Relaxed surfaces of SnTeLi2O6 (Pnn2)

Miller indices refer to the conventional cell with roughly a = 5.2 Å, b = 4.9 Å, c = 8.5 Å. A slab's termination, or an adsorbate's site, needn't be the most stable one. Unless it was free, the lattice is the bulk crystal's, which may come from another functional.

A (110) slab (12 Li, 36 O, 6 Sn and 6 Te atoms), relaxed in r2SCAN+rVV10 with the first 20 atoms held:
60
Lattice="7.126 0 0 0 8.5239 0 0 0 23.9936" pbc="T T F"
O 1.584 4.208 10.696
O 1.502 1.47 10.789
O 1.414 7.093 11.081
Sn 0 0.134 11.158
Li 3.563 0.942 11.158
Sn 3.563 4.396 11.158
Li 0 5.204 11.158
O 5.712 7.093 11.235
O 5.624 1.47 11.527
O 5.542 4.208 11.62
O 3.575 2.831 12.574
O 3.289 5.732 12.68
O 3.201 8.47 12.768
Li 1.893 1.921 12.936
Te 5.456 2.771 12.936
Li 5.456 6.183 12.936
Te 1.893 7.033 12.936
O 0.586 8.47 13.104
O 0.497 5.732 13.192
O 0.212 2.831 13.298
O 5.133 4.36 6.756
O 4.852 1.272 7.277
Li 3.508 5.409 7.343
O 2.185 7.091 7.424
O 4.907 7.099 7.537
Sn 3.315 0.117 7.633
Li 6.823 0.856 7.612
Sn 6.679 4.372 7.824
O 1.761 1.434 7.987
O 1.575 4.195 7.964
O 6.837 2.752 9.034
O 6.69 5.783 9.212
Li 1.75 6.359 9.221
O 6.551 8.469 9.23
Li 5.131 1.78 9.254
Te 1.646 2.763 9.359
Te 5.225 7.049 9.408
O 3.89 5.679 9.593
O 3.894 8.428 9.61
O 3.531 2.853 9.681
O 5.29 1.472 14.337
O 5.381 4.199 14.287
O 5.295 7.165 14.566
Sn 3.819 0.11 14.668
Sn 0.242 4.396 14.732
Li 0.156 0.917 14.757
O 2.357 7.145 14.795
O 2.233 1.387 15.055
O 2.191 4.188 15.354
Li 4.101 4.626 15.699
O 0.161 2.764 16.129
O 0.037 5.806 16.155
Li 1.45 7.057 16.402
Te 5.726 7.082 16.397
Te 2.151 2.651 16.456
O 4.432 0.027 16.6
Li 5.552 1.76 16.662
O 7.073 8.328 16.696
O 3.98 2.9 16.787
O 4.623 5.856 17.149

A (110) slab (20 Li, 60 O, 10 Sn and 10 Te atoms), relaxed in r2SCAN+rVV10 with the first 40 atoms held:
100
Lattice="7.126 0 0 0 8.5239 0 0 0 31.1055" pbc="T T F"
O 3.575 2.831 12.574
O 3.289 5.732 12.68
O 3.201 8.47 12.768
Li 1.893 1.921 12.936
Te 5.456 2.771 12.936
Li 5.456 6.183 12.936
Te 1.893 7.033 12.936
O 0.586 8.47 13.104
O 0.497 5.732 13.192
O 0.212 2.831 13.298
O 5.288 1.47 14.345
O 5.371 4.208 14.252
O 5.201 7.093 14.637
Sn 3.787 0.134 14.714
Li 0.224 0.942 14.714
Sn 0.224 4.396 14.714
Li 3.787 5.204 14.714
O 2.372 7.093 14.791
O 2.285 1.47 15.083
O 2.203 4.208 15.176
O 0.236 2.831 16.13
O 7.076 5.732 16.236
O 6.988 8.47 16.324
Li 5.68 1.921 16.492
Te 2.117 2.771 16.492
Li 2.117 6.183 16.492
Te 5.68 7.033 16.492
O 4.284 5.732 16.748
O 4.372 8.47 16.66
O 3.998 2.831 16.854
O 2.032 4.208 17.808
O 1.949 1.47 17.901
O 1.862 7.093 18.193
Sn 0.448 0.134 18.27
Li 4.011 0.942 18.27
Sn 4.011 4.396 18.27
Li 0.448 5.204 18.27
O 6.159 7.093 18.347
O 6.072 1.47 18.639
O 5.99 4.208 18.732
O 5.107 4.38 6.78
O 4.857 1.243 7.274
Li 3.486 5.411 7.342
O 2.199 7.06 7.439
Sn 3.331 0.083 7.643
Li 6.815 0.835 7.619
O 4.932 7.09 7.584
Sn 6.658 4.382 7.841
O 1.557 4.176 7.911
O 1.77 1.401 7.96
O 6.839 2.726 8.996
Li 1.743 6.354 9.232
Li 5.128 1.77 9.25
Te 1.651 2.749 9.305
O 6.684 5.772 9.258
O 6.562 8.461 9.26
Te 5.232 7.053 9.464
O 3.534 2.856 9.645
O 3.88 5.699 9.63
O 3.902 8.436 9.631
O 1.572 4.199 10.609
O 1.505 1.5 10.771
Sn 3.543 4.379 11.143
O 1.421 7.097 11.083
Sn 0.017 0.162 11.179
Li 3.569 0.946 11.19
Li 0.043 5.226 11.184
O 5.715 7.124 11.303
O 5.618 1.468 11.542
O 5.534 4.206 11.613
O 4.033 2.838 19.711
O 3.767 5.769 19.726
O 3.651 8.48 19.829
Li 2.321 1.883 19.964
Te 2.362 7.016 20.033
Te 5.923 2.788 20.052
Li 5.753 6.075 20.069
O 1.047 8.463 20.217
O 1.022 5.677 20.308
O 0.688 2.839 20.421
O 5.763 1.483 21.446
O 5.856 4.221 21.398
O 5.762 7.167 21.639
Sn 4.288 0.12 21.734
Li 0.63 0.926 21.857
Sn 0.726 4.389 21.862
O 2.849 7.139 21.88
O 2.699 1.377 22.163
O 2.677 4.183 22.491
Li 4.592 4.591 22.853
O 0.517 5.831 23.248
O 0.636 2.767 23.254
Li 1.919 7.095 23.483
Te 6.187 7.087 23.474
Te 2.632 2.632 23.571
O 4.881 0.015 23.676
Li 6.036 1.722 23.775
O 0.396 8.352 23.77
O 4.461 2.872 23.91
O 5.11 5.854 24.249
